Relaxed structures from a DFT study of the gas-phase protolysis MoF5 + HCl → MoClF4 + HF

They can include metastable forms and fragments. Learned potentials proposed many of the starting structures.

The products' complex (1 Cl, 5 F, 1 H and 1 Mo atoms, doublet), relaxed in ωB97X-D3(BJ):
8
pbc="F F F"
Mo 0.021 0.217 0.508
F -1.205 1.26 -0.314
F 0.659 1.261 1.848
F -1.325 -0.433 1.618
F 0.903 -1.346 0.714
F -0.653 -1.061 -1.349
Cl 1.616 0.898 -1.033
H -0.016 -0.795 -1.992

The reactants' complex (1 Cl, 5 F, 1 H and 1 Mo atoms, doublet), relaxed in ωB97X-D3(BJ):
8
pbc="F F F"
Mo -0.524 -0.323 0.068
F -1.487 1.081 -0.547
F -0.665 0.328 1.816
F -1.757 -1.61 0.425
F 1.072 -1.087 0.507
F -0.323 -0.969 -1.676
Cl 1.325 1.629 -0.473
H 2.359 0.95 -0.12
